Relaxed structures from a DFT study of EtCpH adsorbed on Ni/Si-terminated NiSi(010) (axes b < a < c)

They can include metastable forms and reference structures, such as a clean host or a free molecule. Learned potentials proposed many of the starting structures, and made any amorphous part.

A slab (C7H10Ni40Si40), relaxed in rev-vdW-DF2 with the first 32 atoms held:
97
Lattice="11.2008 0 0 -5.6004 10.3126 0 0 0 25" pbc="T T F"
Ni 1.742 0.04 6
Ni 7.342 0.04 6
Si -0.473 0.931 6
Si 5.128 0.931 6
Ni 1.058 2.618 6
Ni 6.659 2.618 6
Si 3.273 3.509 6
Si 8.873 3.509 6
Ni 1.742 5.196 6
Ni 7.343 5.196 6
Si -0.473 6.087 6
Si 5.128 6.087 6
Ni 1.058 7.774 6
Ni 6.659 7.774 6
Si -2.328 8.666 6
Si 3.273 8.666 6
Si 2.328 1.647 7.682
Si 7.928 1.647 7.682
Ni -1.058 2.538 7.682
Ni 4.542 2.538 7.682
Si 0.473 4.225 7.682
Si 6.073 4.225 7.682
Ni -1.742 5.117 7.682
Ni 3.858 5.117 7.682
Si -3.273 6.803 7.682
Si 2.328 6.803 7.682
Ni -1.058 7.695 7.682
Ni 4.542 7.695 7.682
Si 0.473 9.382 7.682
Si 6.073 9.382 7.682
Ni -1.742 10.273 7.682
Ni 3.858 10.273 7.682
Ni 7.354 0.051 9.346
Si 5.171 0.929 9.325
Si 3.238 3.522 9.304
Ni 7.369 5.192 9.333
Si -0.446 6.11 9.337
Si 5.154 6.099 9.329
Si -2.344 8.675 9.343
Si 3.262 8.67 9.338
Ni 1.721 0.052 9.394
Si -0.486 0.942 9.356
Ni 1.032 2.627 9.354
Ni 6.682 2.624 9.37
Si 8.885 3.471 9.382
Ni 1.738 5.212 9.352
Ni 1.072 7.808 9.405
Ni 6.657 7.794 9.363
Ni 4.53 2.564 10.931
Si 2.362 1.692 11.001
Si 0.452 4.182 11.036
Si 6.059 4.244 10.99
Ni -1.716 5.118 10.982
Ni 3.876 5.104 10.971
Si -3.232 6.789 11.001
Si 2.373 6.788 11.05
Ni -1.056 7.723 11.014
Ni 4.524 7.693 11.005
Ni -1.725 10.303 10.967
Ni 3.848 10.257 11.022
Si 7.893 1.564 11.118
Ni -1.096 2.491 11.13
Si 6.009 9.397 11.063
Si 0.48 9.457 11.095
Ni 1.765 0.111 12.486
Ni 6.608 2.701 12.54
Ni 1.761 5.19 12.543
Ni 7.328 5.244 12.546
Ni 1.066 7.812 12.501
Ni 6.668 7.782 12.503
Si 5.103 1.007 12.622
Ni 1.095 2.634 12.575
Si 8.773 3.557 12.616
Si -0.36 6.067 12.607
Si 5.199 6.052 12.612
Si -2.445 8.666 12.577
Si 3.251 3.461 12.684
Si 3.194 8.692 12.658
Si -0.41 0.883 12.767
Ni 7.223 0.096 12.871
C 9.842 0.27 14.349
C 3.982 9.051 14.385
C 8.431 0.797 14.526
H 8.231 1.866 14.631
H 4.872 8.453 14.621
H -0.662 9.141 14.842
C 1.992 10.144 15.084
H 10.457 0.58 15.223
H 2.261 7.95 15.245
C 2.811 8.897 15.366
H 5.914 1.08 15.552
C 6.351 0.122 15.88
C -0.307 9.331 15.868
H 0.089 8.384 16.262
H 3.152 8.953 16.422
H -1.177 9.616 16.478
H 6.686 0.276 16.926

A slab (C7H10Ni40Si40), relaxed in rev-vdW-DF2 with the first 32 atoms held:
97
Lattice="11.2008 0 0 -5.6004 10.3126 0 0 0 25" pbc="T T F"
Ni 1.742 0.04 6
Ni 7.342 0.04 6
Si -0.473 0.931 6
Si 5.128 0.931 6
Ni 1.058 2.618 6
Ni 6.659 2.618 6
Si 3.273 3.509 6
Si 8.873 3.509 6
Ni 1.742 5.196 6
Ni 7.343 5.196 6
Si -0.473 6.087 6
Si 5.128 6.087 6
Ni 1.058 7.774 6
Ni 6.659 7.774 6
Si -2.328 8.666 6
Si 3.273 8.666 6
Si 2.328 1.647 7.682
Si 7.928 1.647 7.682
Ni -1.058 2.538 7.682
Ni 4.542 2.538 7.682
Si 0.473 4.225 7.682
Si 6.073 4.225 7.682
Ni -1.742 5.117 7.682
Ni 3.858 5.117 7.682
Si -3.273 6.803 7.682
Si 2.328 6.803 7.682
Ni -1.058 7.695 7.682
Ni 4.542 7.695 7.682
Si 0.473 9.382 7.682
Si 6.073 9.382 7.682
Ni -1.742 10.273 7.682
Ni 3.858 10.273 7.682
Si -0.439 0.946 9.33
Ni 6.636 2.632 9.342
Si 8.831 3.518 9.319
Si -0.446 6.099 9.319
Ni 6.639 7.776 9.338
Si -2.351 8.677 9.333
Si 3.252 8.681 9.339
Ni 1.753 0.058 9.356
Ni 7.328 0.067 9.395
Si 5.118 0.948 9.356
Ni 1.088 2.636 9.392
Si 3.308 3.5 9.384
Ni 1.773 5.191 9.353
Ni 7.323 5.202 9.371
Si 5.121 6.053 9.373
Ni 1.062 7.787 9.354
Ni -1.085 2.568 10.956
Si 0.426 4.269 10.991
Ni -1.738 5.142 10.957
Si -3.27 6.822 11.008
Si 2.365 6.763 11.023
Ni -1.09 7.689 10.985
Ni 4.535 7.689 10.984
Si 0.425 9.361 11.022
Si 6.041 9.383 11.004
Ni -1.737 10.263 11.032
Ni 3.878 10.311 10.974
Si 2.368 1.655 11.081
Si 7.923 1.732 11.062
Ni 4.533 2.499 11.125
Si 6.1 4.136 11.098
Ni 3.894 5.069 11.123
Ni 7.397 0.057 12.425
Ni 1.7 0.064 12.546
Ni 1.016 2.706 12.493
Ni 1.06 7.782 12.516
Si -0.406 0.948 12.605
Ni 1.677 5.233 12.553
Ni 7.396 5.253 12.55
Si 5.266 6.095 12.593
Ni 6.653 7.829 12.557
Si -2.43 8.638 12.638
Si 3.201 8.641 12.6
Si 5.267 0.849 12.669
Si 8.876 3.532 12.657
Si -0.462 6.077 12.676
Ni 6.714 2.673 12.799
Si 3.2 3.52 12.797
H 2.748 1.267 14.435
C 4.936 0.949 14.549
C 3.914 3.175 14.6
H 2.735 5.92 14.597
C 5.425 3.26 14.7
C 6.005 2.006 14.777
C 3.65 1.674 14.934
H 5.936 4.189 14.955
H -0.492 10.303 15.057
H 7.006 1.79 15.154
H 4.315 5.918 15.411
C 3.275 5.564 15.495
H 2.123 3.749 15.645
C 3.187 4.051 15.647
H 3.479 1.584 16.025
H 2.818 6.068 16.36
H 3.587 3.761 16.637

A slab (C7H10Ni40Si40), relaxed in rev-vdW-DF2 with the first 32 atoms held:
97
Lattice="11.2008 0 0 -5.6004 10.3126 0 0 0 25" pbc="T T F"
Ni 1.742 0.04 6
Ni 7.342 0.04 6
Si -0.473 0.931 6
Si 5.128 0.931 6
Ni 1.058 2.618 6
Ni 6.659 2.618 6
Si 3.273 3.509 6
Si 8.873 3.509 6
Ni 1.742 5.196 6
Ni 7.343 5.196 6
Si -0.473 6.087 6
Si 5.128 6.087 6
Ni 1.058 7.774 6
Ni 6.659 7.774 6
Si -2.328 8.666 6
Si 3.273 8.666 6
Si 2.328 1.647 7.682
Si 7.928 1.647 7.682
Ni -1.058 2.538 7.682
Ni 4.542 2.538 7.682
Si 0.473 4.225 7.682
Si 6.073 4.225 7.682
Ni -1.742 5.117 7.682
Ni 3.858 5.117 7.682
Si -3.273 6.803 7.682
Si 2.328 6.803 7.682
Ni -1.058 7.695 7.682
Ni 4.542 7.695 7.682
Si 0.473 9.382 7.682
Si 6.073 9.382 7.682
Ni -1.742 10.273 7.682
Ni 3.858 10.273 7.682
Si 5.162 0.947 9.311
Ni 1.036 2.62 9.339
Si 3.251 3.517 9.333
Si 8.849 3.527 9.338
Si -0.448 6.095 9.335
Si 5.14 6.092 9.337
Ni 6.646 7.789 9.342
Si -2.37 8.669 9.322
Ni 1.723 0.044 9.373
Ni 7.37 0.044 9.357
Si -0.481 0.895 9.38
Ni 6.664 2.637 9.355
Ni 1.748 5.213 9.361
Ni 7.33 5.223 9.404
Ni 1.083 7.791 9.387
Si 3.288 8.674 9.356
Ni -1.073 7.718 10.948
Ni -1.728 10.301 10.941
Si 7.953 1.605 11.039
Si 2.339 1.664 10.999
Ni -1.08 2.538 10.985
Ni 4.522 2.527 10.985
Si 0.427 4.224 11.004
Si 6.026 4.211 11.05
Ni 3.874 5.12 11.005
Ni -1.742 5.152 10.999
Ni 4.548 7.673 11.024
Si 0.439 9.419 10.999
Si 2.381 6.818 11.069
Si -3.28 6.881 11.085
Si 6.104 9.295 11.112
Ni 3.896 10.223 11.127
Ni 1.796 0.108 12.537
Ni 6.649 2.619 12.543
Ni 1.062 2.673 12.544
Ni 1.712 5.216 12.518
Ni 7.344 5.234 12.491
Ni 1.024 7.843 12.498
Ni 7.31 0.048 12.57
Si -0.362 0.971 12.604
Si 3.182 3.488 12.61
Si 8.771 3.494 12.61
Si -0.394 6.095 12.608
Si -2.294 8.719 12.623
Si 5.166 0.888 12.674
Si 5.214 6.112 12.654
Si 3.207 8.609 12.775
Ni 6.775 7.832 12.861
C 4.433 6.46 14.384
C 4.159 7.991 14.357
C 5.565 8.529 14.538
H 3.549 5.855 14.626
H 5.762 9.599 14.633
C 6.417 7.567 15.075
H 6.178 5.375 15.236
H 3.539 8.29 15.231
C 5.611 6.313 15.359
H -3.099 8.823 15.483
H -2.746 7.09 15.565
C -3.504 7.853 15.813
H 5.263 6.358 16.412
C -3.716 7.881 17.337
H -4.485 8.618 17.613
H 7.174 6.901 17.724
H -2.78 8.159 17.84

A slab (C7H10Ni40Si40), relaxed in rev-vdW-DF2 with the first 32 atoms held:
97
Lattice="11.2008 0 0 -5.6004 10.3126 0 0 0 25" pbc="T T F"
Ni 1.742 0.04 6
Ni 7.342 0.04 6
Si -0.473 0.931 6
Si 5.128 0.931 6
Ni 1.058 2.618 6
Ni 6.659 2.618 6
Si 3.273 3.509 6
Si 8.873 3.509 6
Ni 1.742 5.196 6
Ni 7.343 5.196 6
Si -0.473 6.087 6
Si 5.128 6.087 6
Ni 1.058 7.774 6
Ni 6.659 7.774 6
Si -2.328 8.666 6
Si 3.273 8.666 6
Si 2.328 1.647 7.682
Si 7.928 1.647 7.682
Ni -1.058 2.538 7.682
Ni 4.542 2.538 7.682
Si 0.473 4.225 7.682
Si 6.073 4.225 7.682
Ni -1.742 5.117 7.682
Ni 3.858 5.117 7.682
Si -3.273 6.803 7.682
Si 2.328 6.803 7.682
Ni -1.058 7.695 7.682
Ni 4.542 7.695 7.682
Si 0.473 9.382 7.682
Si 6.073 9.382 7.682
Ni -1.742 10.273 7.682
Ni 3.858 10.273 7.682
Ni 7.358 0.05 9.344
Si 5.177 0.936 9.316
Si 3.241 3.525 9.309
Ni 7.367 5.193 9.34
Si -0.446 6.106 9.338
Si 5.149 6.099 9.334
Si -2.353 8.668 9.334
Si 3.266 8.668 9.34
Ni 1.72 0.052 9.385
Si -0.485 0.941 9.355
Ni 1.032 2.627 9.354
Ni 6.683 2.628 9.369
Si 8.886 3.473 9.383
Ni 1.738 5.212 9.356
Ni 1.075 7.806 9.406
Ni 6.654 7.793 9.362
Ni 4.526 2.562 10.936
Ni -1.73 10.298 10.931
Si 2.358 1.685 10.997
Si 0.448 4.178 11.038
Si 6.056 4.24 10.995
Ni -1.719 5.118 10.986
Ni 3.877 5.108 10.983
Si -3.226 6.803 11.006
Ni -1.057 7.726 10.998
Ni 4.526 7.698 11.014
Ni 3.857 10.255 11.024
Si 7.894 1.561 11.114
Ni -1.097 2.484 11.132
Si 2.372 6.79 11.056
Si 6.025 9.394 11.068
Si 0.478 9.461 11.085
Ni 1.784 0.105 12.497
Ni 6.597 2.686 12.537
Ni 1.752 5.189 12.543
Ni 7.335 5.245 12.54
Ni 1.05 7.817 12.495
Ni 6.694 7.796 12.52
Si 5.078 0.979 12.615
Ni 1.091 2.625 12.574
Si 8.761 3.545 12.612
Si -0.368 6.072 12.604
Si 5.218 6.068 12.607
Si -2.396 8.672 12.619
Si 3.24 3.458 12.679
Si 3.177 8.696 12.655
Si -0.402 0.869 12.77
Ni 7.216 0.107 12.862
C 9.849 0.253 14.353
C 3.959 9.038 14.386
C 8.452 0.809 14.548
H 8.276 1.883 14.627
H 4.837 8.423 14.626
C 1.998 10.178 15.106
H 10.477 0.548 15.222
H 5.894 2.162 15.184
H 2.199 7.98 15.239
C 2.784 8.907 15.365
H -0.119 9.937 15.387
C 6.331 0.131 15.878
C 6.01 1.603 16.127
H 3.127 8.942 16.421
H 5.067 1.705 16.684
H 6.808 2.088 16.71
H 0.843 9.925 16.85

A slab (C7H10Ni40Si40), relaxed in rev-vdW-DF2 with the first 32 atoms held:
97
Lattice="11.2008 0 0 -5.6004 10.3126 0 0 0 25" pbc="T T F"
Ni 1.742 0.04 6
Ni 7.342 0.04 6
Si -0.473 0.931 6
Si 5.128 0.931 6
Ni 1.058 2.618 6
Ni 6.659 2.618 6
Si 3.273 3.509 6
Si 8.873 3.509 6
Ni 1.742 5.196 6
Ni 7.343 5.196 6
Si -0.473 6.087 6
Si 5.128 6.087 6
Ni 1.058 7.774 6
Ni 6.659 7.774 6
Si -2.328 8.666 6
Si 3.273 8.666 6
Si 2.328 1.647 7.682
Si 7.928 1.647 7.682
Ni -1.058 2.538 7.682
Ni 4.542 2.538 7.682
Si 0.473 4.225 7.682
Si 6.073 4.225 7.682
Ni -1.742 5.117 7.682
Ni 3.858 5.117 7.682
Si -3.273 6.803 7.682
Si 2.328 6.803 7.682
Ni -1.058 7.695 7.682
Ni 4.542 7.695 7.682
Si 0.473 9.382 7.682
Si 6.073 9.382 7.682
Ni -1.742 10.273 7.682
Ni 3.858 10.273 7.682
Ni 1.757 0.041 9.329
Ni 7.349 0.052 9.345
Si -0.455 0.947 9.341
Si 5.161 0.959 9.327
Si 3.243 3.526 9.334
Ni 7.368 5.203 9.344
Si 5.173 6.092 9.322
Si 3.257 8.68 9.323
Ni 1.046 2.64 9.359
Ni 6.68 2.653 9.397
Si 8.89 3.517 9.364
Ni 1.714 5.209 9.397
Si -0.505 6.075 9.38
Ni 1.034 7.772 9.354
Ni 6.68 7.78 9.371
Si -2.332 8.628 9.363
Ni -1.742 10.278 10.934
Si 7.973 1.625 11.031
Si 2.356 1.651 11.001
Ni 4.521 2.575 10.98
Ni 3.89 5.15 10.971
Si 2.38 6.848 10.991
Ni 4.548 7.719 10.964
Si 0.428 9.359 10.999
Si 6.084 9.396 11.011
Ni 3.894 10.267 11.005
Ni -1.07 2.522 11.063
Si 0.422 4.227 11.079
Si 6.085 4.303 11.066
Ni -1.742 5.063 11.117
Si -3.285 6.718 11.105
Ni -1.092 7.656 11.092
Ni 6.603 2.629 12.437
Ni 7.319 0.04 12.518
Ni 1.099 2.643 12.547
Ni 1.769 5.285 12.48
Ni 1.111 7.831 12.529
Ni 1.77 0.087 12.558
Si -0.35 0.894 12.64
Si 5.164 0.893 12.588
Si 3.196 3.53 12.608
Si 5.156 6.131 12.642
Ni 6.65 7.844 12.554
Si -2.388 8.702 12.633
Si -0.412 6.13 12.744
Si 3.252 8.65 12.679
Si 8.742 3.399 12.752
Ni 7.294 5.225 12.811
H 0.05 3.979 14.478
C -1.193 5.838 14.492
H 7.671 0.933 14.62
C -2.696 5.892 14.629
C 9.079 3.572 14.661
C 7.972 4.619 14.79
H -3.22 6.813 14.884
C -0.857 4.4 14.953
H -0.719 6.602 15.131
H 6.985 4.396 15.198
H 9.893 1.726 15.394
C 7.755 1.496 15.567
C 9.008 2.36 15.593
H 6.831 2.086 15.671
H -0.679 4.393 16.047
H 7.779 0.757 16.381
H 9.149 2.751 16.62
